Relaxed point defects in CdIn4Sb4S (R3m)

Each is one defect in a periodic cell, named by the atoms that it adds and removes. Nearby atoms may have rearranged, and its site needn't be the most stable one. Unless it was free, the lattice is the bulk crystal's, which may come from another functional.

One interstitial In atom (Cd7In29S7Sb28, charge +2, atomic moments summing to 0.6 μB), relaxed in r2SCAN+rVV10:
71
Lattice="-9.0944 -7.876 0 2.2736 -11.814 0 0 -2.6253 18.3531" pbc="T T T"
Cd -2.529 -11.706 0.008
Cd -8.865 -7.791 0.03
Cd -4.526 -15.774 0.079
Cd -6.845 -11.834 0.06
Cd -4.545 -7.88 0.086
Cd 0.006 -7.912 0.076
Cd -2.26 -4.137 0.091
S -6.79 -17.069 0.766
S 0.034 -13.209 0.826
S -4.59 -13.147 0.77
S -6.772 -9.214 0.77
S -2.289 -9.18 0.762
S -4.557 -5.286 0.779
S 0.018 -5.307 0.774
In -6.815 -17.056 3.287
In -4.562 -13.108 3.293
In -6.83 -9.172 3.294
In -2.298 -9.181 3.287
In -0.011 -5.252 3.293
In -4.553 -5.239 3.301
In -0.009 -13.112 3.38
Sb -6.819 -14.441 4.21
Sb -2.291 -14.44 4.227
Sb -4.554 -10.499 4.219
Sb -0.003 -10.475 4.209
Sb -6.818 -6.563 4.223
Sb -2.277 -6.566 4.213
Sb 0.011 -2.638 4.217
In -4.562 -18.369 7.049
In -6.83 -14.432 7.037
In -4.555 -10.497 7.045
In -0.011 -10.484 7.034
In -2.277 -6.553 7.038
In -0.007 -2.62 7.039
In -2.295 -14.44 7.052
Sb -6.831 -19.693 7.985
Sb -4.558 -15.755 8.005
Sb -6.824 -11.815 7.987
Sb -2.27 -11.818 7.983
Sb -4.543 -7.875 7.977
Sb 0 -7.874 7.993
Sb -2.276 -3.938 7.988
In -6.836 -19.67 10.798
In -4.557 -15.756 10.819
In -6.819 -11.817 10.798
In -2.273 -11.796 10.797
In -4.557 -7.87 10.788
In 0.011 -7.869 10.805
In -2.273 -3.936 10.801
Sb -4.537 -13.126 11.75
Sb 0.003 -13.132 11.748
Sb -6.823 -9.19 11.734
Sb -6.818 -17.069 11.784
Sb -2.264 -17.071 11.752
Sb -2.268 -9.179 11.755
Sb 0.008 -5.254 11.755
In -4.728 -13.006 14.541
In 0.008 -13.041 14.55
In -2.252 -9.339 14.548
In -6.674 -9.06 14.522
In -6.819 -17.057 14.586
In -2.352 -17.094 14.555
In 0.06 -5.296 14.557
Sb -2.374 -14.377 15.514
Sb -8.979 -10.47 15.528
Sb -6.817 -14.475 15.637
Sb -2.274 -6.642 15.588
Sb -4.575 -18.351 15.657
Sb -4.545 -10.465 15.654
Sb 0.047 -10.489 15.654
In -0.005 -15.713 16.579

Cd in place of one S atom (Cd8In28S6Sb28, charge +2), relaxed in r2SCAN+rVV10:
70
Lattice="-9.0944 -7.876 0 2.2736 -11.814 0 0 -2.6253 18.3531" pbc="T T T"
Cd -6.728 -11.909 0.037
Cd -2.234 -11.706 0.037
Cd -4.658 -7.908 0.027
Cd -2.262 -3.957 0.082
S -0.052 -13.217 0.815
S -4.422 -13.037 0.836
S -6.79 -9.346 0.838
S -2.41 -9.146 0.831
S -4.448 -5.274 0.812
S -0.018 -5.172 0.816
In -6.827 -17.051 2.578
In -4.581 -13.12 3.378
In -0.006 -13.108 3.359
In -6.828 -9.16 3.38
In -2.275 -9.205 3.374
In -4.553 -5.254 3.355
In 0.014 -5.246 3.361
Sb -4.67 -18.294 4.08
Sb -6.824 -14.602 4.083
Sb 0.136 -10.429 4.069
Sb -2.272 -14.436 4.265
Sb -4.555 -10.504 4.291
Sb -2.268 -6.575 4.267
Sb -0.002 -2.633 4.284
In 0.05 -10.452 6.949
In -4.594 -18.338 6.965
In -6.836 -14.493 6.967
In -2.274 -14.424 7.091
In -4.558 -10.494 7.115
In -2.28 -6.556 7.095
In -0.014 -2.629 7.111
Sb -6.817 -19.681 8.002
Sb -4.551 -15.752 8.008
Sb -6.823 -11.873 7.985
Sb -2.219 -11.781 7.969
Sb -4.584 -7.855 7.995
Sb 0.005 -7.88 8.038
Sb -2.285 -3.947 8.076
In -6.823 -19.669 10.832
In -4.562 -15.746 10.839
In -6.824 -11.83 10.82
In -2.24 -11.796 10.803
In -4.558 -7.862 10.837
In 0.009 -7.854 10.875
In -2.294 -3.948 10.901
Sb -6.813 -17.071 11.839
Sb -4.518 -13.118 11.766
Sb 0.018 -13.126 11.819
Sb -6.822 -9.201 11.789
Sb -2.259 -9.194 11.815
Sb -2.304 -17.08 11.861
Sb 0.009 -5.232 11.861
In -0.067 -13.174 14.628
In -4.537 -13.119 14.588
In -6.742 -9.218 14.606
In -2.242 -9.165 14.648
In -2.297 -17.105 14.686
In -6.841 -16.977 14.65
In -0.029 -5.207 14.689
Sb -2.307 -14.478 15.635
Sb -6.814 -14.385 15.635
Sb -4.49 -10.522 15.621
Sb -4.637 -18.434 15.699
Sb 0.069 -10.563 15.678
Sb -2.268 -6.57 15.663
Sb 0.02 -2.519 15.7
Cd -6.814 -19.697 17.94
Cd -0.6 -10.156 18.347
Cd 0.001 -3.383 18.34
Cd -3.921 -18.028 18.35

Cd in place of one S atom (Cd8In28S6Sb28, charge -2), relaxed in r2SCAN+rVV10:
70
Lattice="-9.0944 -7.876 0 2.2736 -11.814 0 0 -2.6253 18.3531" pbc="T T T"
Cd -6.782 -11.842 0.049
Cd -4.591 -7.896 0.045
Cd -2.314 -11.736 0.059
Cd -2.248 -3.973 0.07
Cd -0.06 -7.861 0.394
Cd -4.484 -15.79 0.468
S -0.063 -13.22 0.759
S -4.503 -12.997 0.828
S -6.807 -9.288 0.8
S -2.389 -9.162 0.798
S -4.421 -5.32 0.796
S 0.007 -5.113 0.823
In -6.84 -16.297 2.09
In -0.026 -12.941 3.293
In -2.182 -9.173 3.33
In -6.841 -8.986 3.337
In -4.62 -5.264 3.33
In -4.629 -12.991 3.356
In 0.034 -5.126 3.356
Sb 0.332 -10.246 3.921
Sb -4.858 -18.107 3.997
Sb -2.286 -14.368 4.161
Sb -4.544 -10.355 4.241
Sb -2.264 -6.512 4.215
Sb -0.021 -2.502 4.245
Sb -6.83 -14.426 4.273
In -4.574 -18.364 6.827
In 0.054 -10.494 6.758
In -2.298 -14.416 6.985
In -4.528 -10.464 7.049
In -2.257 -6.546 7.036
In -6.813 -14.412 7.091
In -0.011 -2.58 7.061
Sb -2.201 -11.784 7.927
Sb 0.014 -7.942 7.949
Sb -6.814 -19.639 7.982
Sb -4.529 -15.791 7.997
Sb -6.806 -11.779 8.02
Sb -4.57 -7.832 7.978
Sb -2.287 -3.919 8.01
In -6.822 -19.671 10.811
In -4.553 -15.779 10.823
In -6.812 -11.793 10.843
In -2.247 -11.811 10.768
In -0.004 -7.976 10.76
In -4.564 -7.866 10.813
In -2.31 -3.924 10.842
Sb -0.003 -5.334 11.635
Sb -4.518 -13.145 11.765
Sb 0.016 -13.123 11.831
Sb -6.826 -9.182 11.835
Sb -2.282 -9.217 11.815
Sb -6.812 -17.087 11.871
Sb -2.282 -17.084 11.864
In -0.011 -5.47 14.431
In -4.543 -13.196 14.611
In -6.805 -17.163 14.726
In -2.307 -17.168 14.716
In 0.024 -13.178 14.69
In -2.264 -9.288 14.675
In -6.846 -9.232 14.686
Sb 0.012 -2.899 15.449
Sb -6.815 -14.51 15.598
Sb -2.266 -14.511 15.627
Sb -4.559 -10.588 15.611
Sb -2.254 -6.657 15.622
Sb 0.019 -10.58 15.807
Sb -4.563 -18.479 15.857
Cd -6.833 -20.09 17.784
Cd -0.024 -3.156 18.253

Cd in place of one S atom (Cd8In28S6Sb28, charge +1, atomic moments summing to 0.5 μB), relaxed in r2SCAN+rVV10:
70
Lattice="-9.0944 -7.876 0 2.2736 -11.814 0 0 -2.6253 18.3531" pbc="T T T"
Cd -6.735 -11.903 0.046
Cd -2.237 -11.72 0.045
Cd -4.642 -7.913 0.041
Cd -2.265 -3.961 0.076
S -0.054 -13.218 0.833
S -4.437 -13.048 0.849
S -2.388 -9.157 0.846
S -4.46 -5.274 0.82
S -0.014 -5.182 0.831
S -6.786 -9.336 0.855
In -6.834 -17.032 2.504
In -4.607 -13.126 3.395
In -0.012 -13.082 3.379
In -2.249 -9.219 3.395
In -6.825 -9.135 3.4
In -4.569 -5.263 3.369
In 0.037 -5.253 3.379
Sb -4.699 -18.272 4.107
Sb -6.823 -14.627 4.126
Sb 0.172 -10.412 4.107
Sb -2.277 -14.434 4.261
Sb -4.554 -10.5 4.292
Sb -2.266 -6.572 4.264
Sb -0.002 -2.627 4.276
In -4.592 -18.342 6.969
In -6.829 -14.468 6.984
In 0.037 -10.464 6.966
In -2.281 -14.43 7.086
In -4.55 -10.495 7.115
In -2.275 -6.556 7.091
In -0.007 -2.619 7.099
Sb -6.818 -19.679 8.021
Sb -4.552 -15.753 8.022
Sb -6.82 -11.852 8.005
Sb -2.225 -11.794 7.986
Sb -4.583 -7.853 7.993
Sb 0.012 -7.882 8.027
Sb -2.276 -3.939 8.057
In -6.824 -19.675 10.848
In -4.562 -15.745 10.848
In -6.825 -11.817 10.832
In -2.252 -11.801 10.815
In -4.566 -7.859 10.827
In 0.005 -7.86 10.852
In -2.291 -3.935 10.878
Sb -6.819 -17.068 11.842
Sb -2.289 -17.073 11.835
Sb -4.527 -13.119 11.788
Sb 0.012 -13.126 11.833
Sb -6.821 -9.196 11.817
Sb -2.271 -9.186 11.788
Sb 0.005 -5.243 11.828
In -4.538 -13.125 14.612
In -6.762 -9.218 14.641
In -2.267 -9.162 14.618
In -0.014 -5.218 14.648
In -2.266 -17.104 14.656
In -6.837 -16.998 14.661
In -0.059 -13.164 14.653
Sb -2.298 -14.482 15.638
Sb -6.815 -14.401 15.638
Sb -4.501 -10.522 15.63
Sb 0.022 -10.532 15.642
Sb -4.585 -18.407 15.654
Sb -2.247 -6.567 15.652
Sb 0.01 -2.574 15.678
Cd -6.829 -19.698 17.825
Cd -3.957 -18.048 18.327
Cd -0.561 -10.177 18.331
Cd -0.001 -3.375 18.327

Cd in place of one S atom (Cd8In28S6Sb28, charge -1, atomic moments summing to 0.5 μB), loosely relaxed in r2SCAN+rVV10:
70
Lattice="-9.0944 -7.876 0 2.2736 -11.814 0 0 -2.6253 18.3531" pbc="T T T"
Cd -2.339 -11.752 0.039
Cd -4.598 -7.887 0.048
Cd -6.801 -11.869 0.053
Cd -2.284 -3.938 0.072
Cd -4.455 -15.763 0.324
Cd -0.11 -7.812 0.384
S -0.055 -13.186 0.77
S -4.528 -13.089 0.822
S -6.805 -9.307 0.805
S -2.414 -9.189 0.802
S -4.464 -5.294 0.799
S -0.029 -5.113 0.815
In -7.067 -16.475 2.196
In -0.016 -12.975 3.307
In -2.216 -9.177 3.333
In -6.841 -8.982 3.341
In -4.62 -5.25 3.339
In 0.028 -5.129 3.349
In -4.617 -13.009 3.354
Sb -4.861 -18.099 3.974
Sb 0.259 -10.295 3.999
Sb -6.828 -14.446 4.222
Sb -2.281 -14.368 4.182
Sb -4.562 -10.375 4.243
Sb -2.266 -6.515 4.209
Sb -0.007 -2.51 4.246
In -4.583 -18.34 6.826
In 0.052 -10.474 6.844
In -2.287 -14.41 7.006
In -2.26 -6.546 7.029
In -6.813 -14.429 7.054
In -4.535 -10.464 7.054
In -0.006 -2.578 7.058
Sb -2.211 -11.779 7.943
Sb -6.801 -19.641 7.984
Sb -4.529 -15.777 7.991
Sb -6.809 -11.798 7.999
Sb 0.01 -7.911 7.98
Sb -4.574 -7.828 7.963
Sb -2.276 -3.92 8.001
In -6.811 -19.669 10.81
In -4.554 -15.777 10.819
In -6.809 -11.812 10.825
In -2.243 -11.807 10.782
In -4.545 -7.878 10.809
In -0.008 -7.94 10.798
In -2.284 -3.924 10.828
Sb 0.007 -5.305 11.706
Sb -2.265 -17.082 11.814
Sb -4.515 -13.147 11.762
Sb 0.026 -13.124 11.82
Sb -6.815 -9.193 11.807
Sb -2.268 -9.221 11.846
Sb -6.813 -17.083 11.856
In 0.002 -5.432 14.512
In -2.256 -17.145 14.647
In -4.538 -13.196 14.6
In -6.798 -9.214 14.646
In -6.801 -17.143 14.699
In 0.009 -13.176 14.668
In -2.242 -9.291 14.715
Sb 0.029 -2.812 15.487
Sb -6.798 -14.507 15.612
Sb -2.263 -14.514 15.612
Sb -4.548 -10.592 15.619
Sb -2.252 -6.65 15.633
Sb -4.518 -18.44 15.759
Sb 0.071 -10.604 15.824
Cd -6.704 -20.043 17.778
Cd 0.001 -3.195 18.269

Cd in place of one Sb atom (Cd8In28S7Sb27, charge -3), relaxed in r2SCAN+rVV10:
70
Lattice="-9.0944 -7.876 0 2.2736 -11.814 0 0 -2.6253 18.3531" pbc="T T T"
Cd -6.806 -11.828 0.044
Cd -4.583 -15.749 0.079
Cd -2.235 -11.779 0.058
Cd -9.078 -7.931 0.062
Cd -4.552 -7.884 0.104
Cd 0.023 -7.863 0.06
Cd -2.314 -3.948 0.072
S -6.826 -17.158 0.65
S -4.476 -13.088 0.634
S -0.043 -5.217 0.644
S 0.001 -13.142 0.782
S -6.801 -9.23 0.809
S -2.249 -9.155 0.797
S -4.581 -5.265 0.801
In -6.87 -16.9 3.222
In -4.753 -13.162 3.201
In 0.219 -5.283 3.211
In -0.046 -13.136 3.334
In -6.756 -9.258 3.377
In -2.238 -9.034 3.355
In -4.648 -5.27 3.365
Cd -6.806 -14.47 4.207
Sb -2.355 -14.422 4.152
Sb -4.414 -10.535 4.184
Sb 0.002 -10.507 4.169
Sb -6.932 -6.625 4.167
Sb -2.229 -6.39 4.167
Sb -0.019 -2.638 4.174
In -6.828 -14.443 6.861
In -4.552 -18.339 6.985
In -2.301 -14.457 6.975
In -4.578 -10.505 7.002
In -0.019 -10.474 6.99
In -2.241 -6.571 6.987
In 0.032 -2.624 6.993
Sb -6.818 -19.685 7.978
Sb -4.572 -15.736 8.026
Sb -6.814 -11.858 8.023
Sb -2.273 -11.83 7.983
Sb -4.54 -7.87 7.973
Sb 0.036 -7.871 8.026
Sb -2.264 -3.935 7.971
In -6.816 -19.669 10.796
In -4.529 -15.76 10.825
In -6.82 -11.772 10.822
In -2.281 -11.821 10.804
In -4.546 -7.863 10.802
In -0.036 -7.894 10.825
In -2.267 -3.932 10.791
Sb -6.818 -17.06 11.809
Sb -2.245 -17.066 11.822
Sb -4.548 -13.133 11.808
Sb 0.02 -13.128 11.786
Sb -6.814 -9.166 11.827
Sb -2.293 -9.213 11.832
Sb 0.012 -5.261 11.785
In -6.821 -17.059 14.64
In -4.536 -13.121 14.64
In 0.027 -13.12 14.617
In -0.011 -5.262 14.611
In -2.273 -17.052 14.65
In -6.821 -9.181 14.661
In -2.292 -9.192 14.666
Sb -4.538 -18.376 15.632
Sb -6.813 -14.437 15.6
Sb -2.237 -14.424 15.613
Sb 0.008 -10.51 15.612
Sb -2.277 -6.568 15.627
Sb 0.013 -2.659 15.615
Sb -4.549 -10.517 15.661

Cd in place of one In atom (Cd8In27S7Sb28, charge -1), relaxed in r2SCAN+rVV10:
70
Lattice="-9.0944 -7.876 0 2.2736 -11.814 0 0 -2.6253 18.3531" pbc="T T T"
Cd -6.817 -19.665 0.029
Cd -4.575 -15.768 0.029
Cd -6.819 -11.82 0.037
Cd -2.272 -11.819 0.039
Cd -4.543 -7.883 0.04
Cd 0.014 -7.884 0.03
Cd -2.277 -3.942 0.045
S -6.818 -17.072 0.646
S -4.544 -13.131 0.768
S 0 -13.132 0.767
S -6.815 -9.195 0.768
S -2.268 -9.194 0.771
S -4.547 -5.261 0.767
S 0.004 -5.257 0.769
Cd -6.824 -17.057 3.166
In -4.588 -13.122 3.292
In -0.044 -13.092 3.29
In -6.818 -9.155 3.29
In -2.251 -9.205 3.296
In -4.563 -5.286 3.29
In 0.041 -5.232 3.294
Sb -6.816 -14.49 4.194
Sb -2.291 -14.464 4.199
Sb -4.544 -10.5 4.212
Sb 0.047 -10.485 4.194
Sb -2.244 -6.565 4.196
Sb -6.858 -6.544 4.192
Sb -0.012 -2.604 4.195
In -4.539 -18.38 6.997
In -6.822 -14.42 6.998
In -2.289 -14.44 7.024
In -4.554 -10.497 7.038
In -0.018 -10.501 6.999
In -2.266 -6.562 7.022
In -0.005 -2.609 7.02
Sb -6.817 -19.682 7.995
Sb -4.553 -15.764 7.997
Sb -6.825 -11.816 8.009
Sb -2.271 -11.824 8.008
Sb -4.538 -7.877 8.005
Sb 0.017 -7.885 7.994
Sb -2.27 -3.941 7.993
In -6.824 -19.685 10.821
In -4.551 -15.748 10.822
In -6.825 -11.806 10.835
In -2.281 -11.813 10.834
In -4.55 -7.871 10.831
In 0 -7.877 10.819
In -2.274 -3.931 10.82
Sb -6.814 -17.071 11.805
Sb -2.264 -17.065 11.799
Sb -4.546 -13.135 11.81
Sb 0.006 -13.131 11.805
Sb -6.817 -9.189 11.81
Sb -2.268 -9.193 11.802
Sb 0.004 -5.262 11.798
In -6.821 -17.065 14.639
In -2.266 -17.055 14.632
In -4.551 -13.124 14.644
In 0.001 -13.119 14.64
In -6.83 -9.182 14.644
In -2.281 -9.183 14.634
In -0.004 -5.256 14.63
Sb -4.528 -18.375 15.598
Sb -6.816 -14.448 15.608
Sb -2.265 -14.442 15.61
Sb -4.544 -10.506 15.608
Sb -0.002 -10.501 15.599
Sb -2.267 -6.571 15.613
Sb 0.003 -2.646 15.599

In in place of one S atom (Cd7In29S6Sb28, charge +1), loosely relaxed in r2SCAN+rVV10:
70
Lattice="-9.0944 -7.876 0 2.2736 -11.814 0 0 -2.6253 18.3531" pbc="T T T"
Cd -4.564 -7.956 0.049
Cd -6.773 -11.913 0.071
Cd -2.252 -11.69 0.064
Cd -2.211 -3.982 0.101
Cd -0.109 -7.795 0.396
S -0.055 -13.213 0.819
S -4.443 -13.04 0.846
S -6.778 -9.352 0.825
S -4.416 -5.264 0.792
S -2.36 -9.179 0.875
S 0.014 -5.169 0.856
In -7.3 -16.763 2.496
In -4.667 -5.235 3.336
In -4.648 -13.072 3.394
In -0.066 -13.059 3.361
In -2.337 -9.206 3.422
In -6.905 -9.036 3.355
In -0.03 -5.174 3.403
Sb -4.901 -18.138 3.921
Sb -6.887 -14.508 4.215
Sb 0.048 -10.416 4.194
Sb -2.345 -6.535 4.239
Sb -2.331 -14.404 4.253
Sb -4.663 -10.437 4.291
Sb -0.051 -2.556 4.279
In -4.677 -18.29 6.829
In -0.027 -10.459 7.029
In -6.871 -14.421 7.053
In -2.324 -14.4 7.078
In -4.596 -10.448 7.109
In -2.339 -6.528 7.067
In -0.04 -2.572 7.093
Sb -6.837 -19.639 8.013
Sb -4.588 -15.75 8.007
Sb -6.857 -11.801 8.023
Sb -2.294 -11.776 8.019
Sb -0.052 -7.858 8.024
Sb -4.664 -7.799 7.964
Sb -2.304 -3.904 8.028
In -6.806 -19.669 10.839
In -4.57 -15.768 10.837
In -6.811 -11.809 10.842
In -2.256 -11.815 10.844
In -4.545 -7.879 10.825
In -0.011 -7.903 10.84
In -2.27 -3.904 10.845
Sb -2.256 -17.069 11.772
Sb -4.527 -13.148 11.795
Sb 0.036 -13.114 11.849
Sb -6.809 -9.192 11.827
Sb 0.01 -5.272 11.76
Sb -6.823 -17.079 11.859
Sb -2.257 -9.215 11.867
In -2.13 -17.095 14.576
In -4.483 -13.196 14.614
In -6.71 -9.253 14.648
In 0.067 -5.378 14.553
In -6.803 -17.076 14.685
In 0.02 -13.158 14.68
In -2.195 -9.235 14.73
Sb -4.444 -18.393 15.572
Sb -2.219 -14.51 15.648
Sb -4.465 -10.592 15.643
Sb 0.063 -2.74 15.564
Sb -6.746 -14.473 15.652
Sb -2.182 -6.605 15.667
Sb 0.126 -10.595 15.862
In -6.516 -19.898 17.663
Cd -3.801 -17.962 18.247
Cd 0.004 -3.511 18.233

In in place of one S atom (Cd7In29S6Sb28, charge -1), relaxed in r2SCAN+rVV10:
70
Lattice="-9.0944 -7.876 0 2.2736 -11.814 0 0 -2.6253 18.3531" pbc="T T T"
Cd -6.72 -11.915 0.012
Cd -4.451 -8.016 0.001
Cd -2.171 -4.083 -0.001
Cd -4.214 -15.618 0.052
Cd -0.136 -0.399 0.143
Cd 0.149 -7.936 0.322
In -5.946 -17.63 0.7
S -6.647 -9.403 0.721
S -4.303 -5.382 0.728
S -0.14 -13.337 0.754
S -4.423 -13.076 0.782
S -2.246 -9.241 0.817
S 0.088 -5.237 0.8
In 1.543 -8.826 2.854
In -6.933 -9.028 3.181
In -4.692 -5.269 3.21
In -4.661 -13.073 3.285
In -0.155 -13.104 3.255
In -2.425 -9.189 3.331
In -0.084 -5.131 3.31
Sb -4.93 -18.148 3.903
Sb -2.394 -14.454 4.21
Sb -4.731 -10.437 4.236
Sb -2.366 -6.526 4.2
Sb -0.087 -2.505 4.175
Sb -6.935 -14.372 4.282
Sb -0.16 -10.511 4.284
In -4.659 -18.307 6.797
In -2.343 -14.42 7.036
In -4.591 -10.452 7.049
In -2.33 -6.528 7.022
In -0.041 -2.565 6.993
In -6.873 -14.377 7.092
In -0.071 -10.487 7.094
Sb -4.644 -7.807 7.939
Sb -6.833 -19.65 7.982
Sb -4.603 -15.765 7.991
Sb -6.866 -11.754 8.028
Sb -2.336 -11.811 8.046
Sb -0.052 -7.854 8.012
Sb -2.293 -3.895 7.971
In -6.79 -19.659 10.817
In -4.562 -15.767 10.831
In -4.555 -7.853 10.805
In -0.004 -7.873 10.835
In -2.229 -3.872 10.797
In -6.813 -11.761 10.854
In -2.265 -11.805 10.875
Sb -2.215 -17.032 11.725
Sb -6.823 -17.069 11.846
Sb -4.545 -13.141 11.786
Sb 0.047 -13.094 11.836
Sb -2.263 -9.184 11.837
Sb 0.023 -5.246 11.762
Sb -6.8 -9.159 11.86
In -2.159 -17.055 14.542
In -4.499 -13.152 14.62
In 0.072 -5.252 14.582
In -6.754 -17.104 14.695
In 0.113 -13.124 14.691
In -6.775 -9.16 14.712
In -2.164 -9.222 14.705
Sb -4.388 -18.326 15.596
Sb -6.764 -14.471 15.585
Sb -2.188 -14.452 15.562
Sb -4.474 -10.533 15.581
Sb -2.179 -6.574 15.572
Sb 0.081 -2.699 15.661
Sb 0.117 -10.55 15.812
Cd -2.256 -14.411 18.34

In in place of one S atom (Cd7In29S6Sb28, charge -3), relaxed in r2SCAN+rVV10:
70
Lattice="-9.0944 -7.876 0 2.2736 -11.814 0 0 -2.6253 18.3531" pbc="T T T"
Cd -2.285 -3.96 0.049
Cd -6.777 -11.8 0.051
Cd -2.289 -11.795 0.066
Cd -4.532 -7.92 0.063
Cd -4.527 -15.741 0.401
Cd -0.007 -7.82 0.359
Cd 2.23 -11.856 0.45
S -0.123 -13.235 0.801
S -4.505 -13.029 0.815
S -6.733 -9.279 0.803
S -2.338 -9.196 0.808
S -4.427 -5.328 0.794
S -0.008 -5.138 0.797
In -6.845 -17.044 1.989
In -4.688 -13.14 3.343
In -0.068 -13.034 3.327
In -2.201 -9.264 3.339
In -6.796 -9.067 3.328
In -4.597 -5.321 3.319
In 0.083 -5.247 3.332
Sb -4.79 -18.208 4.063
Sb -6.845 -14.738 4.09
Sb 0.258 -10.372 4.076
Sb -2.315 -14.452 4.192
Sb -4.551 -10.497 4.247
Sb -2.252 -6.587 4.207
Sb -0.003 -2.591 4.178
In -4.582 -18.359 6.879
In -6.827 -14.42 6.902
In -0.019 -10.514 6.89
In -2.32 -14.46 7.009
In -2.247 -6.574 7.031
In 0.009 -2.58 6.991
In -4.547 -10.496 7.054
Sb -6.827 -19.664 7.995
Sb -4.587 -15.774 8.002
Sb -6.828 -11.823 7.988
Sb -2.255 -11.838 7.996
Sb -4.575 -7.852 7.955
Sb 0.042 -7.915 7.975
Sb -2.258 -3.924 7.957
In -6.827 -19.67 10.819
In -4.588 -15.736 10.828
In -6.823 -11.772 10.817
In -2.267 -11.816 10.823
In 0.007 -7.893 10.789
In -4.6 -7.843 10.775
In -2.267 -3.876 10.779
Sb -2.254 -17.03 11.731
Sb -2.304 -9.17 11.725
Sb -0.001 -5.262 11.72
Sb -4.551 -13.117 11.811
Sb -6.827 -17.075 11.871
Sb 0.018 -13.11 11.865
Sb -6.831 -9.173 11.858
In 0.026 -5.285 14.542
In -2.214 -17.055 14.558
In -2.313 -9.173 14.557
In -6.804 -17.138 14.73
In -4.537 -13.138 14.66
In 0.051 -13.115 14.732
In -6.863 -9.178 14.729
Sb -6.804 -14.478 15.607
Sb -2.245 -14.457 15.622
Sb -4.544 -10.51 15.615
Sb -2.233 -6.568 15.589
Sb -4.417 -18.34 15.721
Sb -0.093 -10.46 15.725
Sb 0.014 -2.764 15.748
In -6.789 -19.746 17.51

In in place of one S atom (Cd7In29S6Sb28, charge +2, atomic moments summing to 0.6 μB), relaxed in r2SCAN+rVV10:
70
Lattice="-9.0944 -7.876 0 2.2736 -11.814 0 0 -2.6253 18.3531" pbc="T T T"
Cd -4.671 -7.92 0.041
Cd -6.726 -11.907 0.051
Cd -2.249 -11.695 0.052
Cd -2.276 -3.951 0.092
S -0.075 -13.221 0.832
S -4.449 -5.28 0.82
S -0.023 -5.155 0.828
S -4.425 -13.029 0.854
S -6.79 -9.356 0.859
S -2.424 -9.145 0.851
In -6.836 -17.048 2.594
In -4.591 -13.123 3.401
In -0.015 -13.101 3.379
In -6.83 -9.156 3.407
In -2.273 -9.206 3.399
In -4.565 -5.258 3.371
In 0.019 -5.249 3.378
Sb -4.679 -18.294 4.108
Sb -6.826 -14.603 4.116
Sb 0.133 -10.428 4.101
Sb -2.278 -14.44 4.272
Sb -4.558 -10.505 4.304
Sb -2.27 -6.57 4.273
Sb -0.007 -2.632 4.288
In -4.596 -18.342 6.983
In -6.831 -14.476 6.988
In 0.039 -10.461 6.97
In -2.279 -14.429 7.096
In -4.552 -10.494 7.124
In -2.279 -6.552 7.1
In -0.01 -2.622 7.11
Sb -6.821 -19.682 8.017
Sb -4.553 -15.753 8.019
Sb -6.821 -11.857 7.998
Sb -2.223 -11.791 7.985
Sb -4.583 -7.853 7.997
Sb 0.008 -7.881 8.028
Sb -2.279 -3.939 8.067
In -6.821 -19.677 10.841
In -4.567 -15.743 10.845
In -6.818 -11.816 10.825
In -2.241 -11.804 10.813
In -4.556 -7.867 10.831
In 0.015 -7.86 10.855
In -2.29 -3.93 10.884
Sb -6.815 -17.075 11.84
Sb -2.292 -17.076 11.826
Sb -4.521 -13.118 11.775
Sb 0.021 -13.124 11.836
Sb -6.819 -9.196 11.807
Sb -2.256 -9.193 11.795
Sb 0.009 -5.237 11.822
In -2.235 -17.076 14.637
In -0.059 -13.17 14.649
In -4.529 -13.122 14.59
In -6.748 -9.22 14.625
In -2.286 -9.148 14.619
In 0.002 -5.263 14.634
In -6.833 -16.99 14.652
Sb -2.301 -14.472 15.648
Sb -6.792 -14.401 15.646
Sb -4.499 -10.529 15.634
Sb -4.57 -18.4 15.657
Sb 0.028 -10.534 15.662
Sb -2.246 -6.563 15.666
Sb 0.019 -2.589 15.681
In -6.803 -19.7 17.683
Cd -3.843 -17.979 18.312
Cd -0.689 -10.1 18.323
Cd -0.01 -3.491 18.314

In in place of one Sb atom (Cd7In29S7Sb27, charge -2), relaxed in r2SCAN+rVV10:
70
Lattice="-9.0944 -7.876 0 2.2736 -11.814 0 0 -2.6253 18.3531" pbc="T T T"
Cd -6.812 -11.826 0.033
Cd -2.254 -11.794 0.041
Cd -9.083 -7.908 0.043
Cd 0.015 -7.864 0.04
Cd -2.298 -3.948 0.047
Cd -4.578 -15.743 0.057
Cd -4.551 -7.879 0.072
S -6.824 -17.13 0.694
S -4.496 -13.098 0.689
S -0.034 -5.228 0.69
S 0.002 -13.137 0.763
S -6.806 -9.218 0.786
S -2.256 -9.166 0.778
S -4.572 -5.259 0.781
In -6.855 -16.969 3.248
In -4.658 -13.147 3.243
In 0.122 -5.275 3.242
In -0.027 -13.135 3.296
In -6.781 -9.242 3.332
In -2.245 -9.088 3.317
In -4.625 -5.26 3.323
In -6.807 -14.459 4.191
Sb -2.309 -14.433 4.179
Sb -4.456 -10.518 4.192
Sb 0.002 -10.518 4.181
Sb -6.89 -6.616 4.182
Sb -2.26 -6.457 4.183
Sb -0.014 -2.638 4.183
In -6.825 -14.428 6.911
In -4.55 -18.345 7.005
In -2.292 -14.451 7.003
In -4.57 -10.502 7.016
In -0.014 -10.473 7.005
In -2.252 -6.569 7.006
In 0.02 -2.62 7.007
Sb -6.818 -19.685 7.983
Sb -4.566 -15.737 8.021
Sb -6.817 -11.841 8.022
Sb -2.27 -11.823 7.987
Sb -4.541 -7.872 7.983
Sb 0.031 -7.867 8.019
Sb -2.264 -3.939 7.983
In -6.82 -19.674 10.805
In -4.535 -15.755 10.828
In -6.821 -11.783 10.829
In -2.276 -11.815 10.81
In -4.546 -7.866 10.812
In -0.023 -7.885 10.826
In -2.269 -3.93 10.805
Sb -6.816 -17.063 11.803
Sb -2.252 -17.066 11.814
Sb -4.543 -13.13 11.803
Sb 0.014 -13.128 11.791
Sb -6.814 -9.173 11.817
Sb -2.282 -9.205 11.818
Sb 0.01 -5.258 11.791
In -6.821 -17.059 14.633
In -2.275 -17.051 14.643
In -4.542 -13.119 14.634
In 0.017 -13.118 14.622
In -6.823 -9.179 14.649
In -2.287 -9.188 14.65
In -0.009 -5.256 14.618
Sb -4.54 -18.375 15.619
Sb -6.814 -14.44 15.597
Sb -2.248 -14.427 15.605
Sb -4.547 -10.511 15.634
Sb 0.007 -10.506 15.603
Sb -2.275 -6.568 15.611
Sb 0.011 -2.648 15.606
